Relaxed structures from a DFT study of an adlayer of acac on Si-terminated IrSi(011) (axes b < a < c)

They can include metastable forms and reference structures, such as a clean host or a free molecule. Learned potentials proposed many of the starting structures, and made any amorphous part.

A slab (C10H14Ir48O4Si48), relaxed in rev-vdW-DF2 with the first 48 atoms held:
124
Lattice="13.176 0 0 -5.5698 11.9409 0 0 0 27.5" pbc="T T F"
Si 6.923 2.416 6
Si -0.296 2.818 6
Si 2.237 5.401 6
Si 8.194 5.803 6
Si -2.449 8.386 6
Si 3.507 8.788 6
Si 6.04 11.371 6
Si -1.179 11.774 6
Ir 0.398 0.6 6.788
Ir 4.62 2.107 6.788
Ir 8.888 3.585 6.788
Ir -0.066 5.092 6.788
Ir 4.201 6.571 6.788
Ir 8.423 8.078 6.788
Ir -0.485 9.556 6.788
Ir 3.737 11.063 6.788
Ir 6.696 0.194 7.05
Ir 10.963 1.672 7.05
Ir 2.009 3.179 7.05
Ir 6.277 4.657 7.05
Ir -2.677 6.164 7.05
Ir 1.59 7.643 7.05
Ir 5.812 9.15 7.05
Ir -3.096 10.628 7.05
Si 2.703 0.961 7.837
Si 8.66 1.364 7.837
Si 11.193 3.947 7.837
Si 3.973 4.349 7.837
Si 6.506 6.932 7.837
Si -0.713 7.334 7.837
Si 1.82 9.917 7.837
Si 7.777 10.319 7.837
Si 12.434 0.724 8.916
Si 5.215 1.126 8.916
Si 7.747 3.709 8.916
Si 0.528 4.111 8.916
Si 3.061 6.694 8.916
Si 9.018 7.096 8.916
Si -1.625 9.68 8.916
Si 4.331 10.082 8.916
Ir 10.131 0.415 9.704
Ir 1.222 1.894 9.704
Ir 5.444 3.401 9.704
Ir 9.712 4.879 9.704
Ir 0.758 6.386 9.704
Ir 5.025 7.864 9.704
Ir -3.929 9.371 9.704
Ir 0.339 10.849 9.704
Ir 7.526 1.519 9.935
Ir -1.372 2.974 9.896
Ir 2.828 4.476 9.909
Ir 7.113 5.956 9.948
Ir -1.855 7.467 9.896
Ir 2.426 8.946 9.907
Ir 6.622 10.444 9.891
Ir -2.253 11.929 9.875
Si 3.481 2.274 10.747
Si 9.501 2.668 10.737
Si -1.173 5.242 10.734
Si 4.826 5.616 10.72
Si 7.314 8.25 10.717
Si 0.125 8.613 10.715
Si 2.612 11.226 10.727
Si -4.563 11.614 10.669
Si 0.123 2.099 11.922
Si 6.071 2.476 11.889
Si 8.611 5.045 11.894
Si 1.439 5.401 11.898
Si 3.894 8.07 11.866
Si -3.274 8.433 11.902
Si -0.781 11.051 11.861
Si 5.234 11.406 11.854
Ir -3.105 10.766 12.413
Ir 10.95 1.828 12.514
Ir -2.535 6.224 12.534
Ir 1.589 7.76 12.535
Ir 6.811 0.227 12.584
Ir 2.154 3.199 12.637
Ir 5.963 9.207 12.551
Ir 4.165 1.281 12.749
Ir 6.338 4.763 12.694
Ir 3.691 5.799 12.749
Ir 7.989 7.276 12.733
Ir 7.466 11.781 12.687
Ir -0.534 4.269 12.804
Ir -1.019 8.805 12.774
Ir 3.291 10.244 12.772
Ir 8.339 2.772 12.892
Si 9.116 0.565 13.347
Si 5.635 7.016 13.347
Si -0.301 6.562 13.389
Si 0.953 9.957 13.4
Si 8.199 9.597 13.522
Si 1.851 0.917 13.565
Si 4.362 3.58 13.591
Si 10.335 4.051 13.576
C 6.392 4.25 14.809
C 7.376 3.124 14.94
O 5.075 3.697 15.121
H 4.523 0.872 15.24
H 6.874 2.192 15.219
C 8.761 3.088 15.225
O 9.652 4.16 15.159
O 8.419 9.705 15.245
O 1.82 0.511 15.294
H -3.304 7.492 15.512
H 7.661 5.831 15.578
H 5.897 6.149 15.739
H 10.328 1.695 15.769
C 6.682 5.376 15.786
C -3.696 9.514 15.996
C -2.778 11.876 15.96
H 8.66 1.089 16.087
C 9.311 1.977 16.079
C 3.996 0.757 16.224
C -3.467 8.105 16.422
C -2.808 10.529 16.356
H 3.735 1.78 16.529
H 6.684 4.968 16.814
H 4.691 0.292 16.934
H 8.8 7.708 16.9
H -1.97 10.211 16.977
H 9.373 2.364 17.111
H -2.608 7.994 17.094

A slab (C15H21Ir48O6Si48), relaxed in rev-vdW-DF2 with the first 48 atoms held:
138
Lattice="13.176 0 0 -5.5698 11.9409 0 0 0 27.5" pbc="T T F"
Si 6.923 2.416 6
Si -0.296 2.818 6
Si 2.237 5.401 6
Si 8.194 5.803 6
Si -2.449 8.386 6
Si 3.507 8.788 6
Si 6.04 11.371 6
Si -1.179 11.774 6
Ir 0.398 0.6 6.788
Ir 4.62 2.107 6.788
Ir 8.888 3.585 6.788
Ir -0.066 5.092 6.788
Ir 4.201 6.571 6.788
Ir 8.423 8.078 6.788
Ir -0.485 9.556 6.788
Ir 3.737 11.063 6.788
Ir 6.696 0.194 7.05
Ir 10.963 1.672 7.05
Ir 2.009 3.179 7.05
Ir 6.277 4.657 7.05
Ir -2.677 6.164 7.05
Ir 1.59 7.643 7.05
Ir 5.812 9.15 7.05
Ir -3.096 10.628 7.05
Si 2.703 0.961 7.837
Si 8.66 1.364 7.837
Si 11.193 3.947 7.837
Si 3.973 4.349 7.837
Si 6.506 6.932 7.837
Si -0.713 7.334 7.837
Si 1.82 9.917 7.837
Si 7.777 10.319 7.837
Si 12.434 0.724 8.916
Si 5.215 1.126 8.916
Si 7.747 3.709 8.916
Si 0.528 4.111 8.916
Si 3.061 6.694 8.916
Si 9.018 7.096 8.916
Si -1.625 9.68 8.916
Si 4.331 10.082 8.916
Ir 10.131 0.415 9.704
Ir 1.222 1.894 9.704
Ir 5.444 3.401 9.704
Ir 9.712 4.879 9.704
Ir 0.758 6.386 9.704
Ir 5.025 7.864 9.704
Ir -3.929 9.371 9.704
Ir 0.339 10.849 9.704
Ir 7.524 1.509 9.916
Ir 2.819 4.472 9.944
Ir 7.113 5.945 9.936
Ir 2.431 8.941 9.891
Ir 6.625 10.441 9.9
Ir -2.278 11.901 9.941
Ir -1.362 3.002 9.961
Ir -1.829 7.515 9.957
Si 3.496 2.265 10.681
Si 9.495 2.651 10.715
Si -1.193 5.285 10.694
Si 4.835 5.623 10.67
Si 7.293 8.248 10.703
Si 0.165 8.626 10.703
Si 2.618 11.21 10.72
Si -4.564 11.581 10.708
Si 0.06 1.978 11.848
Si 6.041 2.408 11.849
Si 8.577 4.986 11.877
Si 1.341 5.414 11.854
Si 3.842 8.043 11.859
Si -3.347 8.364 11.858
Si -0.809 10.964 11.863
Si 5.207 11.329 11.878
Ir 6.758 0.172 12.493
Ir 10.885 1.706 12.482
Ir -2.563 6.118 12.498
Ir 1.517 7.752 12.499
Ir 6.293 4.719 12.622
Ir 3.636 5.759 12.649
Ir 5.914 9.152 12.565
Ir 4.09 1.255 12.676
Ir 2.049 3.251 12.659
Ir 7.925 7.196 12.694
Ir -3.051 10.671 12.708
Ir 7.473 11.691 12.74
Ir 8.28 2.695 12.846
Ir -0.615 4.072 12.765
Ir -1.153 8.637 12.783
Ir 3.204 10.176 12.779
Si 9.046 0.483 13.342
Si 5.558 6.958 13.331
Si 1.776 0.987 13.461
Si 4.357 3.528 13.458
Si 10.243 3.988 13.546
Si -0.322 6.453 13.498
Si 8.159 9.454 13.501
Si 0.885 9.91 13.523
C 1.616 3.757 14.714
C 6.304 4.205 14.743
C -2.399 10.432 14.743
C 0.139 4.334 14.752
C -1.19 9.391 14.782
C 7.252 3.051 14.867
O 4.961 3.683 15.036
O 0.173 5.748 14.977
O 0.053 10.067 15.006
H 6.727 2.126 15.127
O 9.515 4.081 15.116
H 2.232 4.6 15.07
H -1.939 11.358 15.128
O 1.739 1.386 15.229
C 8.634 2.998 15.156
O 8.6 9.488 15.258
C 1.889 2.62 15.593
H 7.594 5.754 15.554
C -3.506 10.089 15.644
H 10.169 1.578 15.741
H -0.759 2.611 15.732
C 6.606 5.309 15.74
H 5.835 6.098 15.697
H -2.27 7.745 15.728
C -0.663 3.698 15.877
H -0.492 7.659 15.884
C -1.352 8.338 15.867
C 9.156 1.891 16.036
H -1.662 4.137 15.953
H 8.487 1.018 16.053
H 3.568 2.972 16.774
H -0.149 3.896 16.836
H 6.59 4.886 16.762
C 2.479 2.832 16.939
H -1.376 8.835 16.854
H 9.216 2.296 17.062
C -3.49 10.483 17.081
H -4.168 11.35 17.188
H 2.108 3.753 17.408
H -2.491 10.779 17.418
H 2.329 1.962 17.59
H -3.894 9.674 17.706

A slab (C15H21Ir48O6Si48), relaxed in rev-vdW-DF2 with the first 48 atoms held:
138
Lattice="13.176 0 0 -5.5698 11.9409 0 0 0 27.5" pbc="T T F"
Si 6.923 2.416 6
Si -0.296 2.818 6
Si 2.237 5.401 6
Si 8.194 5.803 6
Si -2.449 8.386 6
Si 3.507 8.788 6
Si 6.04 11.371 6
Si -1.179 11.774 6
Ir 0.398 0.6 6.788
Ir 4.62 2.107 6.788
Ir 8.888 3.585 6.788
Ir -0.066 5.092 6.788
Ir 4.201 6.571 6.788
Ir 8.423 8.078 6.788
Ir -0.485 9.556 6.788
Ir 3.737 11.063 6.788
Ir 6.696 0.194 7.05
Ir 10.963 1.672 7.05
Ir 2.009 3.179 7.05
Ir 6.277 4.657 7.05
Ir -2.677 6.164 7.05
Ir 1.59 7.643 7.05
Ir 5.812 9.15 7.05
Ir -3.096 10.628 7.05
Si 2.703 0.961 7.837
Si 8.66 1.364 7.837
Si 11.193 3.947 7.837
Si 3.973 4.349 7.837
Si 6.506 6.932 7.837
Si -0.713 7.334 7.837
Si 1.82 9.917 7.837
Si 7.777 10.319 7.837
Si 12.434 0.724 8.916
Si 5.215 1.126 8.916
Si 7.747 3.709 8.916
Si 0.528 4.111 8.916
Si 3.061 6.694 8.916
Si 9.018 7.096 8.916
Si -1.625 9.68 8.916
Si 4.331 10.082 8.916
Ir 10.131 0.415 9.704
Ir 1.222 1.894 9.704
Ir 5.444 3.401 9.704
Ir 9.712 4.879 9.704
Ir 0.758 6.386 9.704
Ir 5.025 7.864 9.704
Ir -3.929 9.371 9.704
Ir 0.339 10.849 9.704
Ir 7.116 5.956 9.89
Ir -1.865 7.459 9.902
Ir 2.408 8.919 9.941
Ir 3.344 0.026 9.964
Ir 7.508 1.486 9.95
Ir 11.789 2.946 9.986
Ir 2.858 4.533 9.964
Ir 6.654 10.5 9.962
Si 3.494 2.311 10.704
Si 9.512 2.633 10.698
Si -1.205 5.273 10.716
Si 4.856 5.637 10.706
Si 7.31 8.228 10.711
Si 0.12 8.598 10.708
Si 2.6 11.229 10.688
Si -4.51 11.607 10.677
Si 0.07 2.034 11.88
Si 6.052 2.434 11.861
Si 8.528 5.066 11.857
Si 1.337 5.38 11.865
Si 3.859 7.977 11.864
Si -3.298 8.361 11.881
Si -0.804 10.941 11.856
Si 5.106 11.428 11.864
Ir 2.118 3.117 12.517
Ir 6.209 4.773 12.501
Ir 5.856 9.142 12.454
Ir -3.178 10.679 12.483
Ir -2.583 6.2 12.577
Ir 6.743 0.277 12.702
Ir 8.336 2.777 12.686
Ir -0.563 4.253 12.715
Ir 1.632 7.695 12.714
Ir -1.024 8.715 12.735
Ir 3.193 10.208 12.675
Ir 7.307 11.648 12.694
Ir 4.088 1.097 12.757
Ir 3.53 5.65 12.78
Ir 7.884 7.213 12.774
Ir 11.004 1.823 12.871
Si 8.139 9.47 13.348
Si 10.227 4.044 13.358
Si 9.057 0.49 13.515
Si 1.775 0.906 13.49
Si 4.372 3.469 13.496
Si -0.33 6.492 13.514
Si 5.57 6.933 13.509
Si 0.885 9.943 13.468
C 6.265 0.752 14.747
C 2.289 7.457 14.746
C 12.901 0.314 14.763
C 4.797 1.359 14.76
C 3.498 6.415 14.778
C 11.934 1.458 14.852
O 1.044 0.838 15.022
O 4.863 2.772 14.981
O 4.742 7.094 14.993
O 9.652 0.433 15.14
H 6.88 1.582 15.134
H 2.754 8.381 15.13
C 10.544 1.509 15.152
H -0.721 2.375 15.151
O 0.807 10.318 15.239
O 0.11 6.527 15.272
H 6.05 10.687 15.567
C 0.922 11.547 15.627
H 2.425 4.773 15.735
C 1.187 7.118 15.654
H 7.81 10.382 15.747
H -1.764 11.611 15.72
H 9.009 2.913 15.776
C 7.024 11.155 15.767
C 3.947 0.753 15.864
H 2.963 1.23 15.915
H 4.204 4.687 15.881
C 3.344 5.367 15.868
C 10.036 2.617 16.038
H 10.688 3.504 16.028
H 4.439 0.935 16.837
H 7.016 11.594 16.782
H 3.326 5.866 16.853
C 1.413 11.736 17.018
H 2.519 11.729 16.963
H 10.023 2.219 17.07
C 1.216 7.504 17.093
H 0.527 8.359 17.216
H 6.678 0.764 17.432
H 2.216 7.811 17.419
H 0.834 6.685 17.719
H 1.096 10.91 17.669

A slab (C15H21Ir48O6Si48), relaxed in rev-vdW-DF2 with the first 48 atoms held:
138
Lattice="13.176 0 0 -5.5698 11.9409 0 0 0 27.5" pbc="T T F"
Si 6.923 2.416 6
Si -0.296 2.818 6
Si 2.237 5.401 6
Si 8.194 5.803 6
Si -2.449 8.386 6
Si 3.507 8.788 6
Si 6.04 11.371 6
Si -1.179 11.774 6
Ir 0.398 0.6 6.788
Ir 4.62 2.107 6.788
Ir 8.888 3.585 6.788
Ir -0.066 5.092 6.788
Ir 4.201 6.571 6.788
Ir 8.423 8.078 6.788
Ir -0.485 9.556 6.788
Ir 3.737 11.063 6.788
Ir 6.696 0.194 7.05
Ir 10.963 1.672 7.05
Ir 2.009 3.179 7.05
Ir 6.277 4.657 7.05
Ir -2.677 6.164 7.05
Ir 1.59 7.643 7.05
Ir 5.812 9.15 7.05
Ir -3.096 10.628 7.05
Si 2.703 0.961 7.837
Si 8.66 1.364 7.837
Si 11.193 3.947 7.837
Si 3.973 4.349 7.837
Si 6.506 6.932 7.837
Si -0.713 7.334 7.837
Si 1.82 9.917 7.837
Si 7.777 10.319 7.837
Si 12.434 0.724 8.916
Si 5.215 1.126 8.916
Si 7.747 3.709 8.916
Si 0.528 4.111 8.916
Si 3.061 6.694 8.916
Si 9.018 7.096 8.916
Si -1.625 9.68 8.916
Si 4.331 10.082 8.916
Ir 10.131 0.415 9.704
Ir 1.222 1.894 9.704
Ir 5.444 3.401 9.704
Ir 9.712 4.879 9.704
Ir 0.758 6.386 9.704
Ir 5.025 7.864 9.704
Ir -3.929 9.371 9.704
Ir 0.339 10.849 9.704
Ir 7.5 1.48 9.928
Ir -1.373 2.966 9.871
Ir 7.126 5.956 9.891
Ir -1.865 7.45 9.904
Ir 2.411 8.923 9.949
Ir 6.633 10.444 9.897
Ir 3.329 0.014 9.967
Ir 2.858 4.54 9.975
Si 9.501 2.66 10.64
Si 3.482 2.318 10.672
Si -1.217 5.25 10.74
Si 4.867 5.641 10.711
Si 7.322 8.219 10.729
Si 0.124 8.584 10.712
Si 2.625 11.223 10.686
Si -4.564 11.585 10.693
Si 0.052 2.04 11.85
Si 6.03 2.44 11.838
Si -0.806 10.904 11.843
Si 8.575 5.039 11.932
Si 1.335 5.385 11.877
Si 3.881 7.992 11.87
Si -3.275 8.308 11.909
Si 5.181 11.362 11.887
Ir 10.916 1.757 12.371
Ir 2.114 3.124 12.528
Ir 6.216 4.773 12.516
Ir 5.902 9.152 12.498
Ir -3.146 10.641 12.49
Ir 6.734 0.25 12.64
Ir 8.297 2.772 12.627
Ir -2.568 6.12 12.631
Ir 4.109 1.097 12.67
Ir -0.564 4.202 12.739
Ir 1.644 7.691 12.729
Ir 3.23 10.223 12.689
Ir 7.428 11.715 12.734
Ir 3.542 5.665 12.779
Ir 7.906 7.2 12.797
Ir -1.006 8.697 12.751
Si 1.771 0.938 13.344
Si 8.149 9.479 13.389
Si 9.078 0.589 13.452
Si 4.363 3.481 13.478
Si -0.328 6.47 13.535
Si 5.59 6.931 13.522
Si 0.919 9.939 13.461
Si 10.283 3.828 13.555
C 6.225 0.746 14.67
C 4.743 1.345 14.692
C 3.513 6.414 14.783
C 2.314 7.462 14.756
H 6.833 1.593 15.032
O 4.778 2.746 14.968
O 4.759 7.088 15.006
H 2.786 8.386 15.131
O 9.207 0.631 15.204
H -0.213 3.712 15.173
O 0.837 10.341 15.236
O 10.261 3.376 15.284
O 0.138 6.532 15.294
H 5.152 10.369 15.274
H -1.816 11.542 15.566
C 0.855 11.579 15.602
C 3.836 0.687 15.723
H 2.826 1.126 15.66
H 2.434 4.772 15.731
C 1.21 7.141 15.664
C 10.308 0.406 15.904
C 11.239 2.765 15.912
H 4.211 4.684 15.886
C 3.352 5.364 15.871
C -0.713 3.559 16.17
C 4.996 10.916 16.231
C 11.211 1.404 16.263
H -0.96 4.569 16.527
H 4.207 0.898 16.742
H 4.11 10.451 16.693
H 12.072 1.06 16.837
H -0.002 3.058 16.839
H 3.327 5.862 16.857
H 5.872 10.773 16.873
C 1.228 7.57 17.092
C 1.1 11.816 17.055
H 0.573 8.457 17.176
H 6.526 0.928 17.322
H 2.141 11.538 17.289
H 2.234 7.848 17.426
H 0.805 6.786 17.737
H 0.443 11.176 17.663

A slab (C15H21Ir48O6Si48), relaxed in rev-vdW-DF2 with the first 48 atoms held:
138
Lattice="13.176 0 0 -5.5698 11.9409 0 0 0 27.5" pbc="T T F"
Si 6.923 2.416 6
Si -0.296 2.818 6
Si 2.237 5.401 6
Si 8.194 5.803 6
Si -2.449 8.386 6
Si 3.507 8.788 6
Si 6.04 11.371 6
Si -1.179 11.774 6
Ir 0.398 0.6 6.788
Ir 4.62 2.107 6.788
Ir 8.888 3.585 6.788
Ir -0.066 5.092 6.788
Ir 4.201 6.571 6.788
Ir 8.423 8.078 6.788
Ir -0.485 9.556 6.788
Ir 3.737 11.063 6.788
Ir 6.696 0.194 7.05
Ir 10.963 1.672 7.05
Ir 2.009 3.179 7.05
Ir 6.277 4.657 7.05
Ir -2.677 6.164 7.05
Ir 1.59 7.643 7.05
Ir 5.812 9.15 7.05
Ir -3.096 10.628 7.05
Si 2.703 0.961 7.837
Si 8.66 1.364 7.837
Si 11.193 3.947 7.837
Si 3.973 4.349 7.837
Si 6.506 6.932 7.837
Si -0.713 7.334 7.837
Si 1.82 9.917 7.837
Si 7.777 10.319 7.837
Si 12.434 0.724 8.916
Si 5.215 1.126 8.916
Si 7.747 3.709 8.916
Si 0.528 4.111 8.916
Si 3.061 6.694 8.916
Si 9.018 7.096 8.916
Si -1.625 9.68 8.916
Si 4.331 10.082 8.916
Ir 10.131 0.415 9.704
Ir 1.222 1.894 9.704
Ir 5.444 3.401 9.704
Ir 9.712 4.879 9.704
Ir 0.758 6.386 9.704
Ir 5.025 7.864 9.704
Ir -3.929 9.371 9.704
Ir 0.339 10.849 9.704
Ir 7.517 1.511 9.872
Ir -1.383 2.964 9.92
Ir 2.834 4.494 9.876
Ir 7.123 5.968 9.931
Ir -1.855 7.475 9.948
Ir 2.423 8.924 9.894
Ir 6.638 10.461 9.9
Ir -2.27 11.904 9.885
Si 3.514 2.261 10.65
Si 9.516 2.624 10.745
Si -1.202 5.26 10.705
Si 4.833 5.603 10.732
Si 7.327 8.243 10.744
Si 0.147 8.616 10.715
Si 2.641 11.223 10.668
Si -4.569 11.599 10.744
Si 1.407 5.442 11.849
Si 0.048 2.062 11.929
Si 6.059 2.485 11.9
Si 8.575 5.053 11.892
Si 3.873 8.062 11.863
Si -3.328 8.442 11.899
Si -0.796 11.008 11.891
Si 5.208 11.434 11.928
Ir 6.804 0.241 12.391
Ir 2.11 3.211 12.389
Ir 5.946 9.192 12.525
Ir -3.117 10.782 12.537
Ir 10.911 1.8 12.645
Ir 6.225 4.759 12.606
Ir 1.575 7.79 12.562
Ir 4.142 1.27 12.661
Ir 8.31 2.814 12.739
Ir -0.561 4.286 12.722
Ir 3.621 5.784 12.749
Ir -2.621 6.253 12.68
Ir -1.039 8.8 12.721
Ir 3.261 10.25 12.691
Ir 7.458 11.775 12.804
Ir 7.907 7.237 12.904
Si -0.275 6.556 13.342
Si 5.567 6.975 13.346
Si 1.876 1.02 13.52
Si 4.265 3.524 13.543
Si 0.974 9.984 13.513
Si 8.959 0.567 13.562
Si 10.315 3.966 13.571
Si 8.234 9.587 13.586
C 10.081 6.085 14.799
C 8.645 6.498 14.934
H 7.742 3.018 15.146
O 10.147 4.656 15.111
O 1.962 1.361 15.243
H -0.661 1.874 15.182
H 8.014 5.647 15.215
C 8.026 7.74 15.214
O 8.625 9.003 15.167
O 0.923 10.265 15.233
O 8.567 0.418 15.293
O 4.098 3.422 15.304
H -1.707 10.672 15.308
H -2.205 7.906 15.574
H -1.164 6.448 15.726
C -2.199 6.826 15.778
H 6.097 8.561 15.765
C 7.598 1.068 15.898
C 1.3 2.311 15.871
H 3.684 6.023 15.856
C 0.258 11.189 15.896
C -0.134 2.037 16.149
C 7.824 2.511 16.148
C 3.199 3.987 16.079
H 6.27 6.796 16.081
C 6.79 7.765 16.076
C 6.36 0.495 16.23
C 1.908 3.497 16.304
C -1.142 10.834 16.252
H 8.848 2.718 16.486
H -0.231 1.086 16.699
H -0.629 2.85 16.693
C 3.619 5.285 16.682
H 5.68 1.154 16.771
H 7.077 2.958 16.816
H -2.569 6.651 16.806
H -1.161 9.871 16.786
H -1.646 11.61 16.84
H 1.275 4.138 16.92
H 4.63 5.195 17.106
H 7.117 7.989 17.107
H 2.92 5.656 17.441

A slab (C20H28Ir48O8Si48), relaxed in rev-vdW-DF2 with the first 48 atoms held:
152
Lattice="13.176 0 0 -5.5698 11.9409 0 0 0 27.5" pbc="T T F"
Si 6.923 2.416 6
Si -0.296 2.818 6
Si 2.237 5.401 6
Si 8.194 5.803 6
Si -2.449 8.386 6
Si 3.507 8.788 6
Si 6.04 11.371 6
Si -1.179 11.774 6
Ir 0.398 0.6 6.788
Ir 4.62 2.107 6.788
Ir 8.888 3.585 6.788
Ir -0.066 5.092 6.788
Ir 4.201 6.571 6.788
Ir 8.423 8.078 6.788
Ir -0.485 9.556 6.788
Ir 3.737 11.063 6.788
Ir 6.696 0.194 7.05
Ir 10.963 1.672 7.05
Ir 2.009 3.179 7.05
Ir 6.277 4.657 7.05
Ir -2.677 6.164 7.05
Ir 1.59 7.643 7.05
Ir 5.812 9.15 7.05
Ir -3.096 10.628 7.05
Si 2.703 0.961 7.837
Si 8.66 1.364 7.837
Si 11.193 3.947 7.837
Si 3.973 4.349 7.837
Si 6.506 6.932 7.837
Si -0.713 7.334 7.837
Si 1.82 9.917 7.837
Si 7.777 10.319 7.837
Si 12.434 0.724 8.916
Si 5.215 1.126 8.916
Si 7.747 3.709 8.916
Si 0.528 4.111 8.916
Si 3.061 6.694 8.916
Si 9.018 7.096 8.916
Si -1.625 9.68 8.916
Si 4.331 10.082 8.916
Ir 10.131 0.415 9.704
Ir 1.222 1.894 9.704
Ir 5.444 3.401 9.704
Ir 9.712 4.879 9.704
Ir 0.758 6.386 9.704
Ir 5.025 7.864 9.704
Ir -3.929 9.371 9.704
Ir 0.339 10.849 9.704
Ir 7.501 1.476 9.94
Ir 11.784 2.943 9.94
Ir -1.872 7.446 9.94
Ir 2.412 8.914 9.94
Ir 3.336 0.019 9.955
Ir 2.852 4.524 9.955
Ir 7.139 5.99 9.955
Ir 6.655 10.494 9.955
Si 3.495 2.301 10.69
Si 9.506 2.625 10.684
Si -1.198 5.247 10.684
Si 4.853 5.633 10.69
Si 7.298 8.272 10.69
Si 0.133 8.596 10.683
Si 2.605 11.217 10.683
Si -4.52 11.603 10.69
Si 8.536 4.951 11.845
Si 1.32 5.351 11.845
Si -0.837 10.922 11.845
Si 5.124 11.322 11.845
Si 0.058 1.994 11.859
Si 6.027 2.388 11.859
Si 3.861 7.964 11.859
Si -3.346 8.358 11.859
Ir 2.084 3.105 12.475
Ir 6.178 4.694 12.475
Ir 5.888 9.075 12.475
Ir -3.195 10.664 12.475
Ir 6.711 0.239 12.685
Ir 4.046 1.073 12.747
Ir 10.997 1.705 12.685
Ir 8.328 2.712 12.684
Ir -0.621 4.215 12.683
Ir 3.507 5.613 12.747
Ir -2.661 6.21 12.685
Ir 7.849 7.044 12.747
Ir 1.625 7.676 12.685
Ir -1.045 8.682 12.683
Ir 3.182 10.186 12.683
Ir 7.31 11.583 12.747
Si 9.058 0.486 13.444
Si 10.229 3.937 13.444
Si -0.314 6.456 13.444
Si 0.856 9.907 13.444
Si 1.715 0.912 13.486
Si 4.346 3.433 13.486
Si 5.518 6.882 13.485
Si 8.149 9.403 13.486
C 12.812 0.379 14.749
C 6.218 0.704 14.727
C 4.742 1.323 14.749
C 11.628 1.455 14.727
C 3.439 6.35 14.749
C 10.022 6.675 14.727
C 8.546 7.293 14.749
C 2.255 7.426 14.727
O 0.886 1.034 14.984
O 4.807 2.732 14.984
O 4.689 7.004 14.984
O 8.61 8.702 14.984
H 6.832 1.532 15.12
H -1.058 2.362 15.12
H -2.54 7.503 15.12
H 2.746 8.333 15.119
O 9.431 0.547 15.215
O 10.128 4.301 15.215
O 0.059 6.518 15.215
O 0.754 10.271 15.215
C 10.508 1.146 15.613
C 10.216 5.53 15.613
C 1.135 7.118 15.613
C 0.841 11.5 15.613
H 2.314 4.735 15.69
H 7.558 5.59 15.689
H 6.118 10.704 15.69
H -1.816 11.562 15.69
C 3.883 0.704 15.841
C 3.242 5.31 15.841
C 7.687 6.674 15.841
C 7.045 11.28 15.841
H 2.892 1.173 15.875
H 4.085 4.61 15.875
H 6.696 7.141 15.875
H 7.888 10.58 15.875
H 4.354 0.891 16.824
H 3.212 5.816 16.824
H 8.159 6.859 16.823
H 7.015 11.786 16.824
C 10.5 1.556 17.047
C -2.583 5.696 17.046
C 1.127 7.528 17.047
C 1.216 11.665 17.047
H 9.771 2.377 17.165
H -1.53 5.383 17.161
H 0.394 8.346 17.164
H 2.27 11.354 17.163
H 6.688 0.765 17.378
H 11.484 1.909 17.377
H -2.68 6.736 17.377
H 2.109 7.885 17.375
H 10.163 0.722 17.682
H 9.982 5.036 17.682
H 0.794 6.693 17.682
H 0.604 11.006 17.681
